Relaxed point defects in Ba9La2S12 (C2/m)

Each is one defect in a periodic cell, named by the atoms that it adds and removes. Nearby atoms may have rearranged, and its site needn't be the most stable one. Unless it was free, the lattice is the bulk crystal's, which may come from another functional.

Mg in place of one La atom (Ba27La5MgS36, charge -1), relaxed in r2SCAN+rVV10:
69
Lattice="0 -13.3621 0 11.5734 -6.681 -0.0005 -2.5726 0 14.4422" pbc="T T T"
Ba 7.715 -17.775 0.019
Ba -0.001 -13.358 0.007
Ba 7.714 -13.361 0.006
Ba 0 -8.952 0.019
Ba 7.714 -8.953 0.002
Ba 3.858 -2.239 0.001
S 10.284 -13.373 1.821
S 2.562 -13.339 1.83
S 6.435 -6.689 1.817
S 10.278 -17.823 1.922
S 6.445 -15.58 1.92
S 6.421 -11.139 1.903
S 2.573 -8.919 1.898
S 10.279 -8.916 1.895
S 2.588 -4.443 1.889
Ba 5.048 -13.36 3.749
Ba 9.047 -11.228 3.755
Ba 5.17 -8.825 3.764
Ba 1.21 -6.692 3.756
Ba 8.912 -6.673 3.791
Ba 5.195 -4.533 3.752
Ba 1.315 -2.129 3.764
Ba 9.111 -15.532 3.866
Ba 1.263 -11.239 3.896
S 7.799 -17.673 5.644
S 3.966 -15.79 5.604
S -0.257 -13.423 5.619
S 7.472 -13.366 5.621
S 3.989 -10.946 5.618
S 7.824 -9.124 5.606
S 0.16 -8.999 5.586
S 3.645 -6.658 5.624
S 0.107 -4.251 5.614
La 6.402 -15.592 7.22
La 6.426 -11.125 7.231
La 2.507 -8.944 7.222
La 2.562 -4.463 7.216
La -1.28 -2.194 7.202
Mg 9.638 -17.944 7.337
S 8.883 -15.895 8.742
S 5.385 -13.375 8.837
S 8.882 -10.934 8.843
S 5.058 -9.093 8.826
S 1.509 -6.661 8.838
S 9.164 -6.613 8.78
S 5.006 -4.243 8.843
S 1.163 -2.424 8.828
S 1.301 -10.926 8.878
Ba 0.096 -13.277 10.572
Ba -0.077 -8.873 10.585
Ba 7.649 -17.898 10.692
Ba 3.79 -15.497 10.69
Ba 7.828 -13.393 10.668
Ba 3.821 -11.197 10.691
Ba 7.684 -8.8 10.675
Ba 3.941 -6.691 10.689
Ba -0.051 -4.522 10.69
S 6.424 -15.579 12.54
S -1.305 -11.136 12.528
S 6.475 -11.145 12.535
S 2.567 -8.894 12.543
S 2.574 -4.449 12.545
S -1.273 -2.196 12.526
S 2.55 -13.355 12.616
S -1.285 -6.701 12.61
S 6.414 -6.681 12.638
Ba 1.268 -11.096 14.434
Ba 1.284 -6.69 14.435
Ba -2.555 -4.42 14.439

Mg in place of one La atom (Ba27La5MgS36, charge +1), loosely relaxed in r2SCAN+rVV10:
69
Lattice="0 -13.3621 0 11.5734 -6.681 -0.0005 -2.5726 0 14.4422" pbc="T T T"
Ba 7.729 -17.809 0.039
Ba -0.001 -8.981 -0.001
Ba 7.725 -8.931 0.038
Ba 3.894 -6.71 0.028
S 10.285 -13.38 1.764
S 6.408 -15.591 1.874
S 2.54 -13.354 1.855
S 6.41 -11.149 1.866
S 2.566 -8.97 1.927
S 6.504 -6.697 1.894
S 2.583 -4.469 1.898
S 10.305 -17.862 1.971
S 10.309 -8.868 1.975
Ba 5.057 -13.372 3.733
Ba 9.021 -11.25 3.69
Ba 1.188 -6.733 3.73
Ba 1.409 -2.257 3.666
Ba 9.05 -15.509 3.766
Ba 1.326 -11.167 3.786
Ba 5.206 -8.845 3.774
Ba 5.252 -4.534 3.786
Ba 8.918 -6.635 3.951
S 0.147 -4.308 5.543
S 7.855 -17.542 5.643
S 3.954 -15.785 5.608
S 7.473 -13.352 5.611
S 3.948 -10.956 5.609
S 7.852 -9.192 5.629
S 0.065 -9.074 5.629
S 3.624 -6.693 5.587
S -0.563 -13.157 6.434
La 6.453 -15.597 7.201
La 6.373 -11.18 7.22
Mg -1.263 -10.514 7.232
La 10.284 -9.249 7.217
La 2.546 -8.91 7.231
La 2.628 -4.496 7.219
S 9.561 -6.474 8.006
S 8.937 -15.753 8.805
S 5.374 -13.376 8.849
S 1.132 -10.857 8.791
S 5.039 -9.107 8.826
S 1.526 -6.671 8.825
S 5.055 -4.278 8.828
S 1.146 -2.508 8.806
S 8.855 -10.988 8.896
Ba 0.079 -13.32 10.488
Ba 3.746 -11.218 10.645
Ba 7.677 -17.846 10.651
Ba 3.794 -15.529 10.662
Ba 7.81 -13.413 10.705
Ba -0.051 -8.824 10.675
Ba 3.943 -6.69 10.703
Ba -0.021 -4.567 10.742
Ba 7.588 -8.935 10.766
S 6.435 -15.65 12.509
S 2.496 -13.38 12.542
S -1.305 -11.182 12.466
S 6.411 -11.147 12.537
S -1.313 -2.19 12.461
S 2.592 -8.912 12.562
S 6.46 -6.671 12.581
S 2.589 -4.469 12.569
S -1.286 -6.694 12.674
Ba 5.107 -13.389 14.41
Ba 1.269 -11.129 14.397
Ba 8.998 -11.103 14.438
Ba 1.273 -2.252 14.401
Ba -2.573 0 14.44

Mg in place of one La atom (Ba27La5MgS36, charge +3), loosely relaxed in r2SCAN+rVV10:
69
Lattice="0 -13.3621 0 11.5734 -6.681 -0.0005 -2.5726 0 14.4422" pbc="T T T"
Ba 7.758 -13.399 0.037
Ba 0.038 -13.346 0.019
Ba 3.875 -11.093 0.027
Ba 0.039 -8.991 0.028
Ba 3.892 -6.703 0.022
Ba 0.053 -4.46 0.023
Ba 3.887 -15.607 0.051
S 6.451 -6.695 1.776
S 6.468 -15.567 1.935
S 10.331 -13.434 1.861
S 2.558 -13.298 1.887
S 6.474 -11.137 1.878
S 10.331 -8.94 1.873
S 2.588 -4.456 1.926
S 10.323 -17.823 1.962
S 2.552 -8.93 2.006
Ba 8.922 -6.75 3.649
Ba 5.065 -13.318 3.731
Ba 9.071 -11.247 3.746
Ba 5.247 -8.868 3.708
Ba 1.255 -6.597 3.693
Ba 5.236 -4.528 3.703
Ba 9.021 -15.571 3.788
Ba 1.314 -2.117 3.769
Ba 1.287 -11.23 3.885
S 7.764 -17.711 5.638
S 3.976 -15.771 5.583
S 7.486 -13.398 5.624
S 7.852 -9.144 5.628
S 3.705 -6.622 5.579
S 0.161 -4.288 5.627
S -0.338 -13.381 5.681
S 3.945 -10.875 5.702
S 0.051 -9.027 6.04
Mg 9.538 -18.758 6.918
La 6.319 -15.592 7.141
La 6.491 -11.168 7.227
La 2.91 -8.65 7.196
La 2.588 -4.384 7.243
La -1.278 -2.342 7.23
S -0.749 -9.972 7.72
S 9.23 -15.612 8.59
S 1.612 -6.706 8.832
S 5.077 -4.228 8.813
S 1.195 -2.425 8.847
S 5.45 -13.405 8.856
S 8.897 -10.98 8.868
S 5.056 -9.143 8.912
S 9.194 -6.754 8.876
Ba 7.749 -17.87 10.632
Ba 3.855 -15.527 10.732
Ba 7.708 -8.834 10.724
Ba 0 -4.555 10.713
Ba 0.056 -13.489 10.762
Ba 7.863 -13.336 10.757
Ba 4.002 -11.27 10.837
Ba 0.093 -8.811 10.76
Ba 4.016 -6.626 10.758
S -1.199 -11.129 12.435
S 6.511 -15.595 12.502
S 2.641 -8.95 12.499
S 2.568 -13.35 12.618
S 6.502 -11.176 12.559
S -1.214 -6.766 12.6
S 6.52 -6.619 12.599
S 2.588 -4.455 12.583
S -1.243 -2.245 12.559
Ba 5.191 -17.766 14.44
Ba 5.207 -8.93 14.439

Mg in place of one La atom (Ba27La5MgS36, atomic moments summing to 0.6 μB), relaxed in r2SCAN+rVV10:
69
Lattice="0 -13.3621 0 11.5734 -6.681 -0.0005 -2.5726 0 14.4422" pbc="T T T"
Ba 11.572 -20.038 -0.002
Ba 7.731 -17.797 0.013
Ba 11.571 -15.66 0
Ba 7.721 -8.932 0.014
Ba 3.862 -6.705 0.03
S 2.544 -13.351 1.849
S 10.283 -13.38 1.782
S 6.461 -6.692 1.844
S 10.292 -17.85 1.946
S 6.422 -15.583 1.869
S 6.425 -11.149 1.864
S 2.546 -8.963 1.937
S 10.29 -8.877 1.943
S 2.543 -4.446 1.914
Ba 5.058 -13.367 3.727
Ba 9.029 -11.238 3.71
Ba 1.348 -2.182 3.727
Ba 9.059 -15.526 3.793
Ba 5.185 -8.842 3.752
Ba 1.166 -6.738 3.757
Ba 5.208 -4.53 3.756
Ba 1.275 -11.232 3.863
Ba 8.885 -6.63 3.905
S 7.771 -17.57 5.597
S 3.953 -15.779 5.6
S 7.472 -13.353 5.602
S 3.965 -10.948 5.609
S 7.833 -9.169 5.611
S 3.615 -6.693 5.59
S 0.122 -4.273 5.575
S 0.05 -9.112 5.679
S -0.424 -13.18 6.052
La 6.459 -15.614 7.197
La 6.4 -11.161 7.22
Mg -1.235 -10.804 7.248
La 10.284 -9.07 7.219
La 2.539 -8.923 7.233
La 2.602 -4.478 7.213
S 9.419 -6.505 8.397
S 8.963 -15.8 8.75
S 5.383 -13.372 8.845
S 1.197 -10.889 8.826
S 5.041 -9.103 8.833
S 1.528 -6.667 8.835
S 5.035 -4.271 8.829
S 1.167 -2.489 8.825
S 8.878 -10.956 8.866
Ba 0.11 -13.319 10.54
Ba 7.726 -17.913 10.57
Ba 3.819 -15.525 10.682
Ba 7.833 -13.423 10.673
Ba 3.782 -11.215 10.672
Ba 7.65 -8.859 10.705
Ba -0.057 -8.838 10.651
Ba 3.943 -6.686 10.709
Ba -0.032 -4.555 10.727
S 6.456 -15.644 12.499
S -1.292 -11.167 12.493
S 6.447 -11.127 12.515
S -1.294 -2.197 12.495
S 2.539 -13.375 12.591
S 2.576 -8.904 12.564
S 6.456 -6.669 12.587
S 2.574 -4.468 12.573
S -1.287 -6.697 12.657
Ba 5.138 -13.385 14.406
Ba 1.27 -11.117 14.423
Ba 8.996 -11.102 14.436
Ba 1.276 -2.251 14.424

Mg in place of one La atom (Ba27La5MgS36, charge +2, atomic moments summing to 0.6 μB), relaxed in r2SCAN+rVV10:
69
Lattice="0 -13.3621 0 11.5734 -6.681 -0.0005 -2.5726 0 14.4422" pbc="T T T"
Ba 7.763 -17.777 0.015
Ba 0.033 -13.362 0.033
Ba 7.761 -13.406 0.046
Ba 3.876 -11.106 0.021
Ba 0.038 -8.993 0.025
Ba 7.762 -8.94 0.016
Ba 3.886 -6.709 0.012
Ba 0.052 -4.469 0.029
Ba 3.907 -2.261 0.049
S 6.449 -6.695 1.783
S 6.496 -15.575 1.946
S 10.33 -13.434 1.852
S 2.59 -13.343 1.858
S 6.473 -11.151 1.885
S 10.324 -8.945 1.885
S 2.602 -4.447 1.909
S 10.326 -17.838 1.954
S 2.579 -8.933 1.959
Ba 5.086 -13.342 3.741
Ba 5.251 -8.869 3.7
Ba 8.915 -6.739 3.69
Ba 1.26 -6.623 3.7
Ba 5.244 -4.521 3.715
Ba 9.088 -15.582 3.847
Ba 9.08 -11.259 3.752
Ba 1.324 -2.127 3.767
Ba 1.328 -11.26 3.853
S 7.772 -17.729 5.643
S 3.984 -15.773 5.588
S 7.503 -13.405 5.639
S 7.851 -9.157 5.618
S 3.728 -6.616 5.581
S 0.155 -4.27 5.623
S -0.325 -13.358 5.68
S 3.984 -10.889 5.678
S 0.302 -8.978 5.723
Mg 9.66 -18.584 6.977
La 6.361 -15.604 7.188
La 6.479 -11.169 7.236
La 2.86 -8.663 7.16
La 2.591 -4.379 7.236
La -1.283 -2.302 7.227
S -0.808 -9.675 7.598
S 8.958 -15.699 8.839
S 1.609 -6.686 8.826
S 5.052 -4.243 8.833
S 5.403 -13.391 8.859
S 8.903 -10.965 8.868
S 5.044 -9.149 8.911
S 9.201 -6.735 8.856
S 1.189 -2.424 8.858
Ba 7.716 -17.916 10.671
Ba 3.848 -15.536 10.741
Ba 7.841 -13.353 10.744
Ba 0.025 -8.831 10.684
Ba 7.706 -8.838 10.721
Ba -0.005 -4.565 10.71
Ba 0.043 -13.491 10.766
Ba 4.006 -11.266 10.844
Ba 3.998 -6.65 10.756
S 6.486 -15.603 12.533
S -1.21 -11.15 12.463
S 2.605 -8.959 12.486
S 2.568 -13.358 12.616
S 6.491 -11.16 12.582
S -1.223 -6.768 12.591
S 6.488 -6.667 12.638
S 2.591 -4.465 12.583
S -1.244 -2.252 12.566

F in place of one S atom (Ba27FLa6S35, charge +1), loosely relaxed in r2SCAN+rVV10:
69
Lattice="0 -13.3621 0 11.5734 -6.681 -0.0005 -2.5726 0 14.4422" pbc="T T T"
Ba 11.554 -20.022 0.006
Ba 3.845 -11.08 0.009
S 10.286 -13.359 1.822
S 6.436 -6.672 1.815
S 10.278 -17.769 1.945
S 6.397 -15.584 1.891
S 2.533 -13.294 1.859
S 6.419 -11.141 1.898
S 2.532 -8.878 1.946
S 10.294 -8.894 1.906
S 2.581 -4.436 1.905
Ba 8.911 -15.478 3.631
Ba 1.227 -6.561 3.639
Ba 9.032 -11.189 3.738
Ba 8.912 -6.677 3.748
Ba 5.018 -13.347 3.757
Ba 1.297 -11.152 3.808
Ba 5.195 -8.828 3.753
Ba 5.2 -4.555 3.768
Ba 1.34 -2.112 3.765
S 7.926 -17.575 5.59
S 3.992 -15.813 5.611
S -0.22 -13.351 5.613
S 7.492 -13.372 5.589
S 3.963 -10.94 5.605
S 7.831 -9.099 5.619
S 3.55 -6.737 5.591
S 0.116 -4.266 5.589
F 0.511 -9.65 5.912
La 6.451 -15.597 7.215
La -1.23 -11.171 7.232
La 6.44 -11.141 7.21
La 2.551 -8.976 7.217
La 2.567 -4.472 7.212
La -1.283 -2.249 7.215
S 8.948 -15.795 8.783
S 5.399 -13.368 8.807
S 8.88 -10.928 8.821
S 4.985 -9.12 8.787
S 1.491 -6.729 8.783
S 9.265 -6.643 8.785
S 5.028 -4.261 8.81
S 1.165 -2.448 8.808
S 1.171 -10.955 8.872
Ba 7.672 -17.878 10.67
Ba 3.804 -15.499 10.659
Ba 0.088 -13.376 10.709
Ba 7.822 -13.366 10.677
Ba 3.819 -11.221 10.692
Ba -0.043 -8.833 10.717
Ba 7.651 -8.806 10.656
Ba 3.931 -6.681 10.672
Ba -0.056 -4.54 10.675
S 6.425 -15.578 12.522
S -1.295 -11.14 12.541
S 6.441 -11.127 12.517
S 2.579 -8.9 12.542
S 2.557 -4.439 12.527
S -1.314 -2.214 12.526
S 2.558 -13.351 12.629
S -1.291 -6.672 12.635
S 6.418 -6.669 12.605
Ba 5.128 -17.783 14.406
Ba 8.992 -15.619 14.429
Ba 5.135 -13.339 14.406
Ba 8.989 -11.076 14.415
Ba 5.145 -8.936 14.438
Ba 1.3 -6.673 14.422
Ba 1.254 -2.231 14.431

F in place of one S atom (Ba27FLa6S35, charge +1), relaxed in HSE06:
69
Lattice="0 -13.3621 0 11.5734 -6.681 -0.0005 -2.5726 0 14.4422" pbc="T T T"
Ba 11.557 -20.023 0.003
Ba 3.847 -11.084 0.008
S 10.286 -13.361 1.826
S 6.436 -6.673 1.817
S 10.279 -17.766 1.947
S 6.385 -15.582 1.877
S 2.539 -13.304 1.857
S 6.42 -11.138 1.894
S 2.529 -8.879 1.948
S 10.293 -8.894 1.9
S 2.588 -4.419 1.887
Ba 8.875 -15.474 3.608
Ba 1.246 -6.524 3.611
Ba 9.033 -11.191 3.732
Ba 5.194 -8.83 3.748
Ba 8.914 -6.68 3.745
Ba 5.023 -13.347 3.75
Ba 1.309 -11.171 3.801
Ba 5.198 -4.551 3.758
Ba 1.339 -2.115 3.759
S 7.937 -17.556 5.589
S 3.999 -15.828 5.605
S -0.238 -13.352 5.607
S 7.472 -13.369 5.584
S 3.975 -10.925 5.601
S 7.839 -9.119 5.61
S 3.527 -6.739 5.586
S 0.126 -4.246 5.584
F 0.516 -9.678 5.908
La 6.447 -15.591 7.216
La -1.234 -11.189 7.249
La 6.441 -11.14 7.216
La 2.568 -8.981 7.234
La 2.566 -4.471 7.214
La -1.286 -2.246 7.216
S 8.935 -15.816 8.788
S 5.413 -13.366 8.814
S 8.87 -10.906 8.829
S 4.982 -9.139 8.805
S 1.513 -6.73 8.79
S 9.278 -6.653 8.802
S 5.018 -4.241 8.816
S 1.155 -2.462 8.813
S 1.164 -10.941 8.881
Ba 7.669 -17.878 10.676
Ba 3.806 -15.502 10.668
Ba 0.087 -13.377 10.715
Ba 7.817 -13.361 10.68
Ba 3.819 -11.222 10.703
Ba -0.042 -8.833 10.72
Ba 7.655 -8.811 10.674
Ba 3.931 -6.679 10.677
Ba -0.056 -4.536 10.682
S 6.427 -15.575 12.525
S -1.294 -11.138 12.543
S 6.439 -11.128 12.521
S 2.576 -8.9 12.545
S 2.556 -4.442 12.529
S -1.307 -2.212 12.532
S 2.559 -13.354 12.625
S -1.291 -6.672 12.629
S 6.418 -6.667 12.601
Ba 5.127 -17.779 14.403
Ba 8.993 -15.618 14.427
Ba 5.133 -13.339 14.405
Ba 8.989 -11.075 14.411
Ba 5.144 -8.936 14.433
Ba 1.297 -6.671 14.422
Ba 1.259 -2.231 14.421

F in place of one S atom (Ba27FLa6S35, atomic moments summing to 0.2 μB), loosely relaxed in HSE06:
69
Lattice="0 -13.3621 0 11.5734 -6.681 -0.0005 -2.5726 0 14.4422" pbc="T T T"
Ba 11.555 -20.021 0.009
Ba 3.847 -11.078 0.01
Ba 7.718 -8.937 0
S 10.292 -13.357 1.829
S 6.442 -6.671 1.824
S 10.28 -17.774 1.946
S 6.383 -15.583 1.877
S 2.539 -13.297 1.863
S 6.42 -11.141 1.898
S 2.534 -8.877 1.948
S 10.294 -8.894 1.903
S 2.59 -4.424 1.887
Ba 8.882 -15.479 3.595
Ba 1.251 -6.533 3.602
Ba 5.034 -13.353 3.744
Ba 9.031 -11.189 3.725
Ba 5.193 -8.834 3.735
Ba 8.923 -6.68 3.735
Ba 5.196 -4.546 3.747
Ba 1.337 -2.123 3.749
Ba 1.303 -11.161 3.795
S 7.946 -17.556 5.586
S 4.001 -15.826 5.61
S 7.48 -13.375 5.59
S -0.232 -13.349 5.608
S 3.975 -10.926 5.594
S 7.84 -9.114 5.616
S 3.526 -6.744 5.593
S 0.132 -4.256 5.582
F 0.521 -9.692 5.947
La 6.451 -15.601 7.212
La 6.442 -11.145 7.211
La 2.572 -8.993 7.237
La 2.569 -4.475 7.214
La -1.278 -2.251 7.209
La -1.227 -11.191 7.253
S 8.937 -15.818 8.791
S 5.42 -13.373 8.81
S 8.875 -10.915 8.815
S 4.988 -9.146 8.806
S 1.509 -6.738 8.782
S 9.28 -6.664 8.796
S 5.025 -4.257 8.81
S 1.154 -2.469 8.819
S 1.171 -10.955 8.891
Ba 7.676 -17.876 10.69
Ba 3.815 -15.513 10.675
Ba 0.081 -13.376 10.727
Ba 7.815 -13.364 10.695
Ba 3.826 -11.219 10.719
Ba -0.036 -8.838 10.729
Ba 7.665 -8.823 10.689
Ba 3.925 -6.678 10.684
Ba -0.05 -4.537 10.7
S 6.43 -15.581 12.527
S -1.294 -11.143 12.547
S 6.442 -11.137 12.53
S 2.581 -8.902 12.544
S 2.562 -4.451 12.529
S -1.307 -2.218 12.533
S 2.561 -13.36 12.623
S -1.292 -6.68 12.633
S 6.413 -6.673 12.597
Ba 5.132 -17.78 14.415
Ba 8.993 -15.628 14.44
Ba 5.135 -13.345 14.411
Ba 8.991 -11.071 14.415
Ba 1.306 -6.675 14.428
Ba 1.263 -2.234 14.425

One interstitial H atom (Ba27HLa6S36, charge +1), relaxed in r2SCAN+rVV10:
70
Lattice="0 -13.3621 0 11.5734 -6.681 -0.0005 -2.5726 0 14.4422" pbc="T T T"
Ba 7.723 -17.777 0.002
Ba 7.723 -8.948 0.002
S 2.571 -13.363 1.808
S 10.29 -13.363 1.808
S 10.294 -17.836 1.937
S 6.422 -15.592 1.905
S 6.422 -11.131 1.905
S 2.593 -8.877 1.884
S 10.294 -8.887 1.938
S 6.495 -6.681 1.862
S 2.592 -4.486 1.883
Ba 9.038 -15.499 3.745
Ba 5.049 -13.362 3.731
Ba 9.037 -11.226 3.744
Ba 1.389 -11.129 3.663
Ba 1.187 -6.682 3.743
Ba 1.389 -2.236 3.662
Ba 5.2 -8.824 3.764
Ba 8.92 -6.682 3.757
Ba 5.2 -4.539 3.763
S 7.852 -17.619 5.623
S 3.952 -15.782 5.604
S -0.064 -13.363 5.633
S 7.466 -13.362 5.615
S 3.952 -10.942 5.607
S 0.107 -9.124 5.6
S 7.851 -9.107 5.622
S 3.613 -6.681 5.61
S 0.107 -4.239 5.603
H 0.953 -13.364 6.524
La 6.394 -15.573 7.213
La 6.394 -11.153 7.216
La 2.564 -8.901 7.216
La 2.566 -4.461 7.216
La 10.223 -17.674 7.288
La 10.221 -9.051 7.288
S 8.863 -15.754 8.847
S 5.368 -13.363 8.827
S 1.14 -10.948 8.803
S 5.017 -9.12 8.813
S 1.514 -6.681 8.825
S 9.255 -6.681 8.761
S 5.018 -4.242 8.814
S 1.14 -2.414 8.8
S 8.863 -10.971 8.85
Ba 7.651 -17.902 10.689
Ba 3.803 -15.507 10.687
Ba 0.068 -13.362 10.691
Ba 7.792 -13.363 10.72
Ba 3.803 -11.218 10.686
Ba -0.031 -8.82 10.711
Ba 7.651 -8.822 10.69
Ba 3.958 -6.681 10.678
Ba -0.031 -4.541 10.71
S 6.426 -15.593 12.536
S -1.295 -11.135 12.528
S 6.424 -11.132 12.535
S 2.586 -8.903 12.53
S 2.586 -4.46 12.531
S -1.295 -2.228 12.528
S 2.558 -13.362 12.614
S -1.281 -6.68 12.637
S 6.423 -6.681 12.625
Ba 8.997 -15.623 14.433
Ba 5.133 -13.362 14.44
Ba 1.293 -11.098 14.421
Ba 8.996 -11.102 14.431
Ba 1.321 -6.682 14.437
Ba 9.001 -6.681 14.433
Ba 1.293 -2.265 14.423

One interstitial H atom (Ba27HLa6S36, charge -1), loosely relaxed in r2SCAN+rVV10:
70
Lattice="0 -13.3621 0 11.5734 -6.681 -0.0005 -2.5726 0 14.4422" pbc="T T T"
Ba 7.708 -17.792 0.003
Ba 11.57 -15.607 0.008
Ba 11.555 -11.099 0.012
Ba 3.86 -6.695 0.016
Ba 3.867 -2.252 0.019
Ba 0.006 -0.01 0.009
S 6.431 -11.144 1.734
S 2.607 -13.353 1.836
S 10.265 -13.339 1.84
S 6.428 -6.72 1.832
S 10.286 -17.82 1.865
S 6.43 -15.584 1.904
S 2.579 -8.911 1.908
S 10.281 -8.913 1.91
S 2.569 -4.459 1.9
Ba 9.05 -15.537 3.747
Ba 1.309 -11.207 3.749
Ba 8.929 -6.669 3.742
Ba 5.143 -13.243 3.816
Ba 8.892 -11.201 3.826
Ba 5.252 -8.971 3.822
Ba 1.178 -6.677 3.758
Ba 5.195 -4.557 3.76
Ba 1.349 -2.137 3.763
H 6.429 -11.141 4.785
S 7.839 -17.65 5.616
S 3.981 -15.8 5.609
S -0.208 -13.346 5.615
S 0.085 -9.099 5.613
S 3.616 -6.684 5.614
S 0.12 -4.247 5.613
S 7.611 -13.559 5.694
S 3.744 -10.949 5.695
S 7.933 -8.902 5.695
La 6.429 -11.134 7.006
La 6.43 -15.626 7.225
La -1.283 -11.137 7.223
La 2.54 -8.894 7.223
La 2.571 -4.455 7.218
La -1.259 -2.214 7.226
S 8.891 -15.815 8.847
S 5.378 -13.364 8.781
S 8.887 -10.936 8.786
S 5.025 -9.113 8.783
S 9.253 -6.668 8.848
S 5.015 -4.29 8.848
S 1.145 -10.926 8.858
S 1.493 -6.654 8.852
S 1.202 -2.424 8.854
Ba 7.813 -13.348 10.631
Ba 3.825 -11.231 10.631
Ba 7.654 -8.836 10.63
Ba 7.667 -17.91 10.685
Ba 3.827 -15.506 10.674
Ba 0.096 -13.36 10.702
Ba -0.061 -8.818 10.695
Ba 3.947 -6.696 10.679
Ba -0.062 -4.522 10.688
S 6.445 -15.598 12.522
S -1.303 -11.136 12.542
S 6.442 -11.144 12.5
S 2.57 -8.906 12.515
S 2.572 -4.46 12.544
S -1.293 -2.222 12.542
S 2.573 -13.369 12.606
S -1.302 -6.672 12.629
S 6.434 -6.683 12.612
Ba 5.154 -13.376 14.413
Ba 1.277 -11.1 14.417
Ba 5.155 -8.939 14.411
